Relaxed structures from a DFT study of the etch step (*N)2(*NH)SiCl + H2O(g) → (*N)2SiCl(OH)···*NH2 (H2O adding across the Si-N back bond (to *NH)) on β-Si3N4(0001) with 6.0 NH2 and 6.0 NH per nm²

They can include metastable forms, forms that only their symmetry keeps from distorting, and reference structures, such as a clean host or a free molecule. Many lattices were held, and may come from another functional. Learned potentials proposed many of the starting structures, and made any amorphous part.

A slab (1 Cl, 43 H, 68 N and 45 Si atoms), relaxed in r2SCAN+rVV10 with the first 60 atoms held:
157
Lattice="13.1581 0 0 -6.5791 11.3953 0 0 0 22.5" pbc="T T F"
H 10.907 0.976 6
H 6.859 1.361 6
H 1.971 1.461 6
H 4.328 4.775 6
H 0.28 5.159 6
H 8.55 5.26 6
H -2.251 8.573 6
H 6.859 8.958 6
H 1.971 9.058 6
H 4.546 1.866 6.36
H -0.657 2.727 6.36
H 9.269 3.005 6.359
H -2.033 5.664 6.36
H 5.922 6.525 6.36
H 2.689 6.803 6.359
H 4.546 9.463 6.36
H -0.657 10.323 6.36
H -3.89 10.602 6.359
N 8.772 0 7.197
Si 10.487 0.212 7.197
Si 7.731 1.379 7.197
Si 1.52 2.207 7.197
N -0.203 2.392 7.197
N 4.609 2.426 7.197
N 8.752 2.779 7.197
N 2.193 3.798 7.197
Si 3.908 4.011 7.197
Si 1.152 5.177 7.197
Si 8.099 6.006 7.197
N -1.97 6.225 7.197
N 6.376 6.191 7.197
N 2.173 6.577 7.197
N -4.386 7.597 7.197
Si -2.672 7.809 7.197
Si 7.731 8.975 7.197
Si 1.52 9.804 7.197
N -0.203 9.989 7.197
N 4.609 10.023 7.197
N -4.406 10.375 7.197
N 4.386 0 8.649
N 10.985 1.02 8.649
N 1.97 1.372 8.649
N 6.783 1.406 8.649
Si 5.059 1.591 8.649
Si -1.152 2.42 8.649
Si 9.251 3.586 8.649
N -2.193 3.799 8.649
N 4.406 4.818 8.649
N 0.203 5.205 8.649
N 8.549 5.171 8.649
Si -1.52 5.389 8.649
Si 5.427 6.218 8.649
Si 2.672 7.384 8.649
N 4.386 7.597 8.649
N -2.173 8.617 8.649
N 1.97 8.969 8.649
N 6.782 9.003 8.649
Si 5.059 9.188 8.649
Si -1.152 10.017 8.649
Si -3.908 11.183 8.649
N 8.772 0 10.128
Si 10.493 0.199 10.101
Si 7.74 1.389 10.1
Si 1.508 2.211 10.098
N -0.218 2.387 10.097
N 4.614 2.413 10.095
N 8.761 2.791 10.094
N 2.192 3.8 10.125
Si 3.913 4.001 10.1
Si 1.158 5.192 10.101
Si 8.085 6.007 10.101
N -1.964 6.21 10.093
N 6.36 6.19 10.094
N 2.181 6.592 10.095
N -4.385 7.597 10.127
Si -2.665 7.797 10.102
Si 7.736 8.985 10.102
Si 1.505 9.805 10.101
N -0.22 9.99 10.095
N 4.618 10.01 10.094
N -4.404 10.393 10.093
N 4.385 0.001 11.648
N 10.989 1 11.556
N 1.961 1.38 11.563
N 6.796 1.417 11.554
Si 5.077 1.584 11.551
Si -1.169 2.405 11.554
Si 9.246 3.602 11.555
N -2.192 3.798 11.648
N 4.41 4.804 11.552
N 0.212 5.221 11.552
N 8.53 5.173 11.555
Si -1.508 5.388 11.556
Si 5.418 6.208 11.556
Si 2.667 7.403 11.556
N 4.384 7.596 11.647
N -2.168 8.599 11.554
N 1.951 8.975 11.555
N 6.792 9.005 11.551
Si 5.075 9.182 11.555
Si -1.165 10.003 11.557
Si -3.911 11.189 11.556
N -0.164 2.417 12.944
N 4.565 2.46 12.929
N 8.754 2.724 12.935
N 6.418 6.212 12.941
N -2.016 6.255 12.936
N 2.168 6.532 12.939
N -0.158 10.015 12.937
N 4.562 10.049 12.934
N -4.416 10.311 12.916
Si 10.477 0.224 13.021
Si 7.725 1.363 13.015
Si 1.52 2.248 12.982
Si 3.899 4.032 13.015
Si 1.136 5.175 13.016
Si 8.115 6.005 13.02
Si -2.686 7.828 13.021
Si 7.719 8.957 13.017
Si 1.536 9.805 13.02
N 2.192 3.811 13.144
N 8.77 0 13.181
N 8.768 7.593 13.177
H 9.513 2.677 13.618
H -0.505 3.092 13.631
H -2.432 5.622 13.622
H 2.92 6.487 13.627
H 6.085 6.899 13.62
H 4.163 9.415 13.627
H -0.511 10.675 13.63
H 4.307 1.836 13.687
H -3.748 10.372 13.681
N 10.916 1.126 14.427
N 6.726 1.307 14.429
N 4.321 4.916 14.432
N 0.146 5.072 14.422
N 8.681 5.172 14.423
N -2.239 8.718 14.431
N 6.717 8.882 14.423
N 2.095 8.976 14.427
H 11.901 1.296 14.586
H 6.133 2.107 14.605
H 8.374 4.218 14.556
H 5.296 5.143 14.572
H -0.524 5.809 14.591
H 1.78 8.026 14.57
H -1.256 8.903 14.577
H 6.086 9.662 14.561
Cl 2.016 1.323 14.804
H 10.462 0.815 15.276
H 7.225 1.042 15.269
H 3.884 4.584 15.282
H 0.623 4.786 15.267
H 8.619 5.705 15.28
H -2.692 8.417 15.283
H 7.237 8.694 15.272
H 2.049 9.515 15.282

A slab (1 Cl, 45 H, 68 N, 1 O and 45 Si atoms), relaxed in r2SCAN+rVV10 with the first 60 atoms held:
160
Lattice="13.1581 0 0 -6.5791 11.3953 0 0 0 25" pbc="T T F"
H 10.907 0.976 6
H 6.859 1.361 6
H 1.971 1.461 6
H 4.328 4.775 6
H 0.28 5.159 6
H 8.55 5.26 6
H -2.251 8.573 6
H 6.859 8.958 6
H 1.971 9.058 6
H 4.546 1.866 6.36
H -0.657 2.727 6.36
H 9.269 3.005 6.359
H -2.033 5.664 6.36
H 5.922 6.525 6.36
H 2.689 6.803 6.359
H 4.546 9.463 6.36
H -0.657 10.323 6.36
H -3.89 10.602 6.359
N 8.772 0 7.197
Si 10.487 0.212 7.197
Si 7.731 1.379 7.197
Si 1.52 2.207 7.197
N -0.203 2.392 7.197
N 4.609 2.426 7.197
N 8.752 2.779 7.197
N 2.193 3.798 7.197
Si 3.908 4.011 7.197
Si 1.152 5.177 7.197
Si 8.099 6.006 7.197
N -1.97 6.225 7.197
N 6.376 6.191 7.197
N 2.173 6.577 7.197
N -4.386 7.597 7.197
Si -2.672 7.809 7.197
Si 7.731 8.975 7.197
Si 1.52 9.804 7.197
N -0.203 9.989 7.197
N 4.609 10.023 7.197
N -4.406 10.375 7.197
N 4.386 0 8.649
N 10.985 1.02 8.649
N 1.97 1.372 8.649
N 6.783 1.406 8.649
Si 5.059 1.591 8.649
Si -1.152 2.42 8.649
Si 9.251 3.586 8.649
N -2.193 3.799 8.649
N 4.406 4.818 8.649
N 0.203 5.205 8.649
N 8.549 5.171 8.649
Si -1.52 5.389 8.649
Si 5.427 6.218 8.649
Si 2.672 7.384 8.649
N 4.386 7.597 8.649
N -2.173 8.617 8.649
N 1.97 8.969 8.649
N 6.782 9.003 8.649
Si 5.059 9.188 8.649
Si -1.152 10.017 8.649
Si -3.908 11.183 8.649
N 8.774 -0.001 10.129
Si 10.494 0.198 10.102
Si 7.739 1.385 10.1
Si 1.507 2.21 10.098
N -0.219 2.389 10.098
N 4.615 2.412 10.097
N 8.758 2.789 10.092
N 2.192 3.799 10.125
Si 3.914 4.001 10.1
Si 1.16 5.193 10.099
Si 8.086 6.011 10.097
N -1.963 6.211 10.093
N 6.36 6.188 10.093
N 2.182 6.593 10.097
N -4.384 7.598 10.121
Si -2.665 7.798 10.101
Si 7.737 8.984 10.102
Si 1.506 9.805 10.103
N -0.219 9.991 10.095
N 4.621 10.011 10.097
N -4.403 10.392 10.095
Si 9.241 3.606 11.544
N 8.536 5.178 11.546
N 6.797 8.993 11.55
N 10.985 1.006 11.557
N 1.955 1.377 11.565
N 6.794 1.407 11.552
Si 5.075 1.581 11.553
Si -1.173 2.408 11.553
N 4.407 4.805 11.552
N 0.213 5.218 11.55
Si -1.506 5.391 11.555
Si 5.418 6.209 11.556
Si 2.671 7.408 11.558
N -2.168 8.599 11.552
N 1.957 8.979 11.556
Si 5.084 9.187 11.561
Si -1.163 10.001 11.558
Si -3.915 11.184 11.562
N 10.962 3.801 11.653
N 4.389 7.599 11.652
N -2.196 11.393 11.655
N -0.169 2.44 12.95
N 4.569 2.463 12.929
N 8.723 2.734 12.92
N 6.419 6.198 12.941
N -2.007 6.257 12.937
N 2.164 6.539 12.94
N -0.152 10.003 12.935
N 4.598 10.072 12.936
N -4.433 10.314 12.924
Si 10.473 0.223 13.025
Si 7.718 1.354 13.017
Si 1.519 2.25 12.98
Si 3.901 4.034 13.016
Si 1.142 5.179 13.011
Si 8.117 6.004 13.01
Si -2.684 7.83 13.019
Si 7.713 8.948 13.027
Si 1.544 9.799 13.029
N 2.192 3.811 13.141
N 8.77 0 13.179
N 8.775 7.586 13.162
H -0.454 3.199 13.577
H -2.412 5.623 13.626
H 2.907 6.51 13.638
H 6.09 6.894 13.615
H -0.52 10.634 13.645
H 4.329 1.842 13.695
H 9.405 2.838 13.663
H 4.311 9.448 13.688
H -3.772 10.384 13.694
N 6.739 1.309 14.438
H 11.784 1.603 14.431
N 4.315 4.915 14.435
N 0.147 5.06 14.417
N 8.672 5.166 14.426
N -2.244 8.717 14.43
N 6.741 8.809 14.439
N 2.1 8.986 14.436
N 10.956 1.021 14.485
H 8.23 4.279 14.625
H 5.285 5.157 14.583
H -0.51 5.806 14.6
H 1.79 8.048 14.634
H -1.263 8.881 14.606
H 6.152 2.101 14.654
Cl 2.018 1.33 14.809
H 6.216 9.595 14.806
H 10.24 1.441 15.059
H 7.246 8.391 15.211
H 7.19 0.944 15.266
H 3.869 4.594 15.284
H 0.632 4.771 15.257
H 8.68 5.749 15.254
H -2.738 8.462 15.274
H 2.226 9.539 15.272
H 5.257 11.378 15.771
H -6.473 11.323 16.303
O 5.824 10.906 16.42

A slab (1 Cl, 45 H, 68 N, 1 O and 45 Si atoms), relaxed in r2SCAN+rVV10 with the first 60 atoms held:
160
Lattice="13.1581 0 0 -6.5791 11.3953 0 0 0 25" pbc="T T F"
H 10.907 0.976 6
H 6.859 1.361 6
H 1.971 1.461 6
H 4.328 4.775 6
H 0.28 5.159 6
H 8.55 5.26 6
H -2.251 8.573 6
H 6.859 8.958 6
H 1.971 9.058 6
H 4.546 1.866 6.36
H -0.657 2.727 6.36
H 9.269 3.005 6.359
H -2.033 5.664 6.36
H 5.922 6.525 6.36
H 2.689 6.803 6.359
H 4.546 9.463 6.36
H -0.657 10.323 6.36
H -3.89 10.602 6.359
N 8.772 0 7.197
Si 10.487 0.212 7.197
Si 7.731 1.379 7.197
Si 1.52 2.207 7.197
N -0.203 2.392 7.197
N 4.609 2.426 7.197
N 8.752 2.779 7.197
N 2.193 3.798 7.197
Si 3.908 4.011 7.197
Si 1.152 5.177 7.197
Si 8.099 6.006 7.197
N -1.97 6.225 7.197
N 6.376 6.191 7.197
N 2.173 6.577 7.197
N -4.386 7.597 7.197
Si -2.672 7.809 7.197
Si 7.731 8.975 7.197
Si 1.52 9.804 7.197
N -0.203 9.989 7.197
N 4.609 10.023 7.197
N -4.406 10.375 7.197
N 4.386 0 8.649
N 10.985 1.02 8.649
N 1.97 1.372 8.649
N 6.783 1.406 8.649
Si 5.059 1.591 8.649
Si -1.152 2.42 8.649
Si 9.251 3.586 8.649
N -2.193 3.799 8.649
N 4.406 4.818 8.649
N 0.203 5.205 8.649
N 8.549 5.171 8.649
Si -1.52 5.389 8.649
Si 5.427 6.218 8.649
Si 2.672 7.384 8.649
N 4.386 7.597 8.649
N -2.173 8.617 8.649
N 1.97 8.969 8.649
N 6.782 9.003 8.649
Si 5.059 9.188 8.649
Si -1.152 10.017 8.649
Si -3.908 11.183 8.649
N 8.772 0 10.13
Si 10.493 0.199 10.101
Si 7.74 1.39 10.101
Si 1.507 2.211 10.096
N -0.218 2.387 10.098
N 4.614 2.412 10.096
N 8.761 2.792 10.095
N 2.192 3.799 10.128
Si 3.914 4 10.1
Si 1.158 5.192 10.101
Si 8.086 6.008 10.101
N -1.964 6.21 10.093
N 6.361 6.188 10.094
N 2.181 6.591 10.095
N -4.386 7.598 10.126
Si -2.665 7.797 10.103
Si 7.737 8.986 10.101
Si 1.505 9.805 10.101
N -0.22 9.99 10.094
N 4.617 10.01 10.093
N -4.404 10.394 10.094
N 6.792 9.013 11.55
N 10.988 1.001 11.557
N 1.96 1.378 11.564
N 6.795 1.416 11.555
Si 5.077 1.582 11.552
Si -1.172 2.406 11.555
Si 9.244 3.605 11.556
N 4.41 4.803 11.553
N 0.213 5.219 11.552
N 8.533 5.177 11.554
Si -1.507 5.391 11.558
Si 5.42 6.207 11.557
Si 2.669 7.404 11.555
N 4.387 7.596 11.646
N -2.169 8.597 11.554
N 1.954 8.976 11.554
Si 5.075 9.184 11.554
Si -1.164 9.998 11.557
Si -3.911 11.186 11.559
N -2.192 3.799 11.651
N -2.194 11.393 11.651
N -0.164 2.414 12.946
N 4.563 2.46 12.928
N 8.748 2.728 12.936
N 6.421 6.208 12.941
N -2.005 6.261 12.939
N 2.168 6.534 12.938
N -0.153 10.013 12.933
N 4.557 10.049 12.931
N -4.415 10.317 12.931
Si 10.476 0.226 13.022
Si 7.724 1.364 13.017
Si 1.519 2.256 12.971
Si 3.902 4.033 13.016
Si 1.136 5.179 13.016
Si 8.12 6.008 13.021
Si -2.683 7.83 13.03
Si 7.715 8.954 13.018
Si 1.539 9.806 13.019
N 2.193 3.813 13.144
N 8.77 0.002 13.184
N 8.77 7.598 13.167
H 9.501 2.694 13.626
H -0.505 3.09 13.633
H -2.411 5.631 13.631
H 2.917 6.494 13.63
H 6.093 6.901 13.618
H 4.15 9.414 13.619
H -3.677 10.305 13.633
H -0.514 10.66 13.633
H 4.326 1.839 13.694
N 10.917 1.125 14.43
N 6.727 1.31 14.434
N 4.321 4.915 14.434
N 0.151 5.072 14.425
N 8.691 5.187 14.427
N -2.251 8.718 14.428
N 6.704 8.864 14.411
N 2.102 8.979 14.427
H 6.04 9.616 14.541
H 11.902 1.287 14.595
H 6.155 2.122 14.624
H 8.371 4.243 14.593
H 5.293 5.152 14.579
H -0.514 5.811 14.607
H 1.777 8.035 14.58
H -1.289 8.931 14.636
Cl 2.02 1.352 14.828
H -2.857 8.712 15.237
H 10.453 0.821 15.276
H 7.23 1.03 15.267
H 3.874 4.598 15.284
H 0.631 4.777 15.265
H 8.677 5.744 15.271
H 7.2 8.669 15.273
H 2.077 9.525 15.278
H -4.662 10.477 15.786
O -4.427 9.824 16.463
H -4.005 10.345 17.154

A slab (1 Cl, 45 H, 68 N, 1 O and 45 Si atoms), relaxed in r2SCAN+rVV10 with the first 60 atoms held:
160
Lattice="13.1581 0 0 -6.5791 11.3953 0 0 0 25" pbc="T T F"
H 10.907 0.976 6
H 6.859 1.361 6
H 1.971 1.461 6
H 4.328 4.775 6
H 0.28 5.159 6
H 8.55 5.26 6
H -2.251 8.573 6
H 6.859 8.958 6
H 1.971 9.058 6
H 4.546 1.866 6.36
H -0.657 2.727 6.36
H 9.269 3.005 6.359
H -2.033 5.664 6.36
H 5.922 6.525 6.36
H 2.689 6.803 6.359
H 4.546 9.463 6.36
H -0.657 10.323 6.36
H -3.89 10.602 6.359
N 8.772 0 7.197
Si 10.487 0.212 7.197
Si 7.731 1.379 7.197
Si 1.52 2.207 7.197
N -0.203 2.392 7.197
N 4.609 2.426 7.197
N 8.752 2.779 7.197
N 2.193 3.798 7.197
Si 3.908 4.011 7.197
Si 1.152 5.177 7.197
Si 8.099 6.006 7.197
N -1.97 6.225 7.197
N 6.376 6.191 7.197
N 2.173 6.577 7.197
N -4.386 7.597 7.197
Si -2.672 7.809 7.197
Si 7.731 8.975 7.197
Si 1.52 9.804 7.197
N -0.203 9.989 7.197
N 4.609 10.023 7.197
N -4.406 10.375 7.197
N 4.386 0 8.649
N 10.985 1.02 8.649
N 1.97 1.372 8.649
N 6.783 1.406 8.649
Si 5.059 1.591 8.649
Si -1.152 2.42 8.649
Si 9.251 3.586 8.649
N -2.193 3.799 8.649
N 4.406 4.818 8.649
N 0.203 5.205 8.649
N 8.549 5.171 8.649
Si -1.52 5.389 8.649
Si 5.427 6.218 8.649
Si 2.672 7.384 8.649
N 4.386 7.597 8.649
N -2.173 8.617 8.649
N 1.97 8.969 8.649
N 6.782 9.003 8.649
Si 5.059 9.188 8.649
Si -1.152 10.017 8.649
Si -3.908 11.183 8.649
N 8.773 0 10.129
Si 10.493 0.199 10.101
Si 7.74 1.389 10.101
Si 1.508 2.211 10.095
N -0.217 2.387 10.098
N 4.614 2.413 10.095
N 8.761 2.791 10.094
N 2.192 3.8 10.126
Si 3.913 4.001 10.1
Si 1.158 5.192 10.101
Si 8.086 6.006 10.102
N -1.963 6.211 10.093
N 6.361 6.188 10.093
N 2.18 6.592 10.095
N -4.386 7.597 10.128
Si -2.665 7.797 10.102
Si 7.736 8.985 10.102
Si 1.505 9.805 10.102
N -0.22 9.99 10.095
N 4.617 10.01 10.093
N -4.404 10.393 10.094
N 6.791 9.006 11.55
N 10.989 1.001 11.556
N 1.964 1.38 11.561
N 6.796 1.415 11.554
Si 5.077 1.584 11.552
Si -1.169 2.404 11.556
Si 9.246 3.602 11.556
N 4.409 4.804 11.551
N 0.212 5.22 11.552
N 8.533 5.174 11.554
Si -1.508 5.39 11.558
Si 5.418 6.208 11.556
Si 2.667 7.404 11.555
N 4.385 7.596 11.645
N -2.17 8.6 11.554
N 1.951 8.975 11.555
Si 5.075 9.183 11.554
Si -1.164 10.002 11.558
Si -3.912 11.187 11.559
N 4.385 0 11.651
N -2.191 3.798 11.651
N -0.161 2.41 12.947
N 4.568 2.464 12.927
N 8.754 2.724 12.936
N 6.419 6.207 12.94
N -2.013 6.258 12.938
N 2.167 6.534 12.938
N -0.158 10.009 12.938
N 4.556 10.047 12.931
N -4.425 10.317 12.924
Si 10.475 0.225 13.021
Si 7.725 1.362 13.017
Si 1.523 2.256 12.971
Si 3.903 4.035 13.015
Si 1.136 5.178 13.015
Si 8.116 6.005 13.02
Si -2.688 7.83 13.022
Si 7.712 8.955 13.021
Si 1.536 9.804 13.021
N 2.194 3.814 13.144
N 8.769 -0.001 13.18
N 8.767 7.595 13.175
H 9.509 2.677 13.622
H -0.505 3.08 13.639
H -2.43 5.626 13.624
H 2.918 6.493 13.628
H 6.091 6.9 13.616
H 4.146 9.413 13.618
H -0.515 10.661 13.636
H 4.336 1.843 13.695
H -3.739 10.356 13.674
N 10.913 1.125 14.43
N 6.73 1.31 14.434
N 4.32 4.917 14.434
N 0.148 5.074 14.423
N 8.685 5.175 14.423
N -2.253 8.728 14.43
N 6.703 8.861 14.413
N 2.102 8.98 14.427
H 11.902 1.268 14.586
H 6.159 2.122 14.626
H 8.38 4.221 14.562
H 5.293 5.15 14.581
H -0.525 5.81 14.59
H 1.787 8.035 14.592
H -1.272 8.902 14.601
H 6.015 9.587 14.553
Cl 2.053 1.339 14.81
H 10.494 0.752 15.274
H 7.234 1.029 15.265
H 3.873 4.597 15.283
H 0.632 4.802 15.268
H 8.627 5.711 15.279
H -2.739 8.458 15.275
H 7.179 8.665 15.284
H 2.121 9.527 15.277
H -6.048 11.155 15.903
O 6.562 10.884 16.653
H 0.224 0.111 17.346

A slab (1 Cl, 45 H, 68 N, 1 O and 45 Si atoms), relaxed in r2SCAN+rVV10 with the first 60 atoms held:
160
Lattice="13.1581 0 0 -6.5791 11.3953 0 0 0 25" pbc="T T F"
H 10.907 0.976 6
H 6.859 1.361 6
H 1.971 1.461 6
H 4.328 4.775 6
H 0.28 5.159 6
H 8.55 5.26 6
H -2.251 8.573 6
H 6.859 8.958 6
H 1.971 9.058 6
H 4.546 1.866 6.36
H -0.657 2.727 6.36
H 9.269 3.005 6.359
H -2.033 5.664 6.36
H 5.922 6.525 6.36
H 2.689 6.803 6.359
H 4.546 9.463 6.36
H -0.657 10.323 6.36
H -3.89 10.602 6.359
N 8.772 0 7.197
Si 10.487 0.212 7.197
Si 7.731 1.379 7.197
Si 1.52 2.207 7.197
N -0.203 2.392 7.197
N 4.609 2.426 7.197
N 8.752 2.779 7.197
N 2.193 3.798 7.197
Si 3.908 4.011 7.197
Si 1.152 5.177 7.197
Si 8.099 6.006 7.197
N -1.97 6.225 7.197
N 6.376 6.191 7.197
N 2.173 6.577 7.197
N -4.386 7.597 7.197
Si -2.672 7.809 7.197
Si 7.731 8.975 7.197
Si 1.52 9.804 7.197
N -0.203 9.989 7.197
N 4.609 10.023 7.197
N -4.406 10.375 7.197
N 4.386 0 8.649
N 10.985 1.02 8.649
N 1.97 1.372 8.649
N 6.783 1.406 8.649
Si 5.059 1.591 8.649
Si -1.152 2.42 8.649
Si 9.251 3.586 8.649
N -2.193 3.799 8.649
N 4.406 4.818 8.649
N 0.203 5.205 8.649
N 8.549 5.171 8.649
Si -1.52 5.389 8.649
Si 5.427 6.218 8.649
Si 2.672 7.384 8.649
N 4.386 7.597 8.649
N -2.173 8.617 8.649
N 1.97 8.969 8.649
N 6.782 9.003 8.649
Si 5.059 9.188 8.649
Si -1.152 10.017 8.649
Si -3.908 11.183 8.649
Si 10.492 0.198 10.099
Si 7.738 1.383 10.1
Si 1.508 2.211 10.097
N -0.219 2.388 10.099
N 4.616 2.413 10.097
N 8.759 2.789 10.095
N 2.192 3.799 10.126
Si 3.914 4 10.1
Si 1.161 5.194 10.1
Si 8.087 6.011 10.098
N -1.963 6.211 10.093
N 6.361 6.188 10.093
N 2.182 6.594 10.097
N -4.385 7.599 10.123
Si -2.665 7.798 10.101
Si 7.737 8.985 10.102
Si 1.506 9.803 10.107
N -0.219 9.989 10.093
N 4.622 10.011 10.097
N -4.405 10.393 10.094
N 2.195 11.393 10.124
Si 9.243 3.607 11.546
N 8.542 5.184 11.549
N 4.383 0 11.647
N 10.983 1.004 11.555
N 1.959 1.379 11.563
N 6.797 1.404 11.552
Si 5.08 1.582 11.553
Si -1.172 2.405 11.555
N 4.41 4.802 11.552
N 0.214 5.218 11.551
Si -1.506 5.39 11.554
Si 5.417 6.206 11.555
Si 2.665 7.412 11.56
N -2.172 8.6 11.552
N 1.952 8.981 11.563
N 6.797 8.995 11.553
Si 5.082 9.181 11.556
Si -1.164 10.003 11.553
Si -3.913 11.188 11.558
N -2.194 3.799 11.654
N 4.387 7.597 11.652
N -0.164 2.428 12.948
N 4.576 2.463 12.931
N 8.713 2.739 12.92
N 6.42 6.2 12.939
N -2.008 6.26 12.935
N 2.172 6.53 12.939
N -0.158 10.006 12.925
N 4.589 10.061 12.935
N -4.426 10.316 12.921
Si 10.467 0.215 13.016
Si 7.717 1.354 13.022
Si 1.524 2.247 12.982
Si 3.903 4.03 13.015
Si 1.142 5.175 13.01
Si 8.117 6.011 13.01
Si -2.679 7.834 13.023
Si 7.717 8.956 13.027
N 2.195 3.809 13.141
Si 1.532 9.799 13.051
N 8.771 0.002 13.168
N -4.382 7.593 13.175
H -0.477 3.144 13.609
H -2.377 5.625 13.64
H 2.929 6.476 13.623
H 6.092 6.896 13.614
H 4.341 1.842 13.698
H 9.268 2.989 13.728
H 4.311 9.433 13.685
H -3.772 10.398 13.694
H -0.545 10.593 13.66
N 4.313 4.919 14.433
N 0.149 5.069 14.421
N 8.648 5.17 14.441
N -2.229 8.711 14.437
N 6.74 8.831 14.438
N 11.01 0.934 14.507
N 6.758 1.309 14.452
H 11.967 1.274 14.463
N 1.949 9.014 14.5
H 5.281 5.167 14.582
H -0.477 5.842 14.605
H 1.829 8.018 14.59
H -1.247 8.848 14.631
H 6.164 2.085 14.7
H 8.111 4.349 14.692
H 6.099 9.557 14.726
Cl 2.016 1.324 14.804
H 10.427 1.661 14.902
H 8.713 5.788 15.242
H 7.235 8.474 15.245
H 2.604 9.402 15.169
H 7.171 0.861 15.257
H 3.863 4.606 15.283
H 0.649 4.794 15.257
H -2.743 8.471 15.274
H 4.369 10.977 15.649
O 4.303 10.109 16.136
H 4.426 10.322 17.065

A slab (1 Cl, 45 H, 68 N, 1 O and 45 Si atoms), relaxed in r2SCAN+rVV10 with the first 60 atoms held:
160
Lattice="13.1581 0 0 -6.5791 11.3953 0 0 0 25" pbc="T T F"
H 10.907 0.976 6
H 6.859 1.361 6
H 1.971 1.461 6
H 4.328 4.775 6
H 0.28 5.159 6
H 8.55 5.26 6
H -2.251 8.573 6
H 6.859 8.958 6
H 1.971 9.058 6
H 4.546 1.866 6.36
H -0.657 2.727 6.36
H 9.269 3.005 6.359
H -2.033 5.664 6.36
H 5.922 6.525 6.36
H 2.689 6.803 6.359
H 4.546 9.463 6.36
H -0.657 10.323 6.36
H -3.89 10.602 6.359
N 8.772 0 7.197
Si 10.487 0.212 7.197
Si 7.731 1.379 7.197
Si 1.52 2.207 7.197
N -0.203 2.392 7.197
N 4.609 2.426 7.197
N 8.752 2.779 7.197
N 2.193 3.798 7.197
Si 3.908 4.011 7.197
Si 1.152 5.177 7.197
Si 8.099 6.006 7.197
N -1.97 6.225 7.197
N 6.376 6.191 7.197
N 2.173 6.577 7.197
N -4.386 7.597 7.197
Si -2.672 7.809 7.197
Si 7.731 8.975 7.197
Si 1.52 9.804 7.197
N -0.203 9.989 7.197
N 4.609 10.023 7.197
N -4.406 10.375 7.197
N 4.386 0 8.649
N 10.985 1.02 8.649
N 1.97 1.372 8.649
N 6.783 1.406 8.649
Si 5.059 1.591 8.649
Si -1.152 2.42 8.649
Si 9.251 3.586 8.649
N -2.193 3.799 8.649
N 4.406 4.818 8.649
N 0.203 5.205 8.649
N 8.549 5.171 8.649
Si -1.52 5.389 8.649
Si 5.427 6.218 8.649
Si 2.672 7.384 8.649
N 4.386 7.597 8.649
N -2.173 8.617 8.649
N 1.97 8.969 8.649
N 6.782 9.003 8.649
Si 5.059 9.188 8.649
Si -1.152 10.017 8.649
Si -3.908 11.183 8.649
N 8.775 0 10.126
Si 10.492 0.192 10.097
Si 7.733 1.385 10.109
Si 1.521 2.209 10.099
N -0.211 2.4 10.097
N 4.618 2.412 10.099
N 8.766 2.785 10.094
N 2.198 3.798 10.116
Si 3.92 3.997 10.101
Si 1.166 5.188 10.093
Si 8.081 6.012 10.1
N -1.961 6.22 10.084
N 6.355 6.186 10.098
N 2.177 6.595 10.099
N 8.768 7.598 10.114
Si -2.671 7.805 10.105
Si 7.735 8.986 10.103
Si 1.502 9.804 10.104
N -0.22 9.988 10.098
N 4.62 10.008 10.099
N -4.407 10.391 10.095
Si -1.206 2.424 11.499
Si 9.241 3.618 11.539
N 0.215 5.193 11.545
Si -1.503 5.4 11.535
N 11.004 0.997 11.562
N 1.936 1.373 11.56
N 6.802 1.417 11.566
Si 5.081 1.576 11.561
N -2.193 3.814 11.612
N 4.401 4.797 11.559
N 8.531 5.184 11.552
Si 5.411 6.2 11.563
Si 2.662 7.413 11.561
N -2.176 8.591 11.56
N 1.944 8.982 11.562
N 6.795 9.006 11.557
Si 5.082 9.179 11.562
Si -1.178 9.998 11.558
Si -3.911 11.188 11.56
N -2.198 11.393 11.614
N 4.382 7.595 11.653
N 4.523 2.428 12.933
N 8.788 2.727 12.908
N -2.008 6.237 12.92
N 2.159 6.543 12.949
N -0.179 10.02 12.941
N 4.561 10.043 12.948
N -4.405 10.32 12.932
Si 10.446 0.202 13.012
Si 1.579 2.197 13.03
N -0.211 2.448 12.993
Si 3.887 4.006 13.016
Si 1.148 5.18 13.002
Si 8.112 6.017 13.019
N 6.412 6.197 12.95
Si -2.675 7.809 13.048
Si 7.735 8.962 13.024
Si 1.507 9.813 13.028
N 8.752 0.003 13.144
Si 7.734 1.393 13.051
N 2.17 3.798 13.118
N -4.385 7.596 13.134
H -0.391 3.342 13.501
H -0.705 1.761 13.644
H -2.372 5.6 13.624
H 2.912 6.486 13.637
H 6.091 6.891 13.63
H 4.124 9.404 13.616
H -0.667 10.415 13.745
H 4.441 1.822 13.755
H 9.142 3.136 13.764
H -3.895 10.589 13.775
N 11.124 0.992 14.413
O 1.692 1.396 14.417
N 4.29 4.895 14.435
N 0.122 5.011 14.384
N 8.653 5.188 14.447
N 6.746 8.859 14.433
N 2.087 9.008 14.438
N 6.955 1.618 14.551
H 6.329 2.415 14.578
H 5.259 5.157 14.56
H -0.546 5.742 14.589
H 1.787 8.058 14.606
N -2.138 8.394 14.556
H -1.13 8.439 14.649
H 6.085 9.61 14.578
H 2.532 1.033 14.801
H 8.068 4.449 14.819
H 10.536 1.654 14.905
H 6.456 0.858 15.006
H -2.511 9.252 14.957
H 11.535 0.361 15.09
H 0.595 4.692 15.221
H 8.899 5.827 15.194
H 3.899 4.517 15.289
H 7.277 8.686 15.279
H 2.046 9.563 15.284
Cl 4.181 0.146 15.435
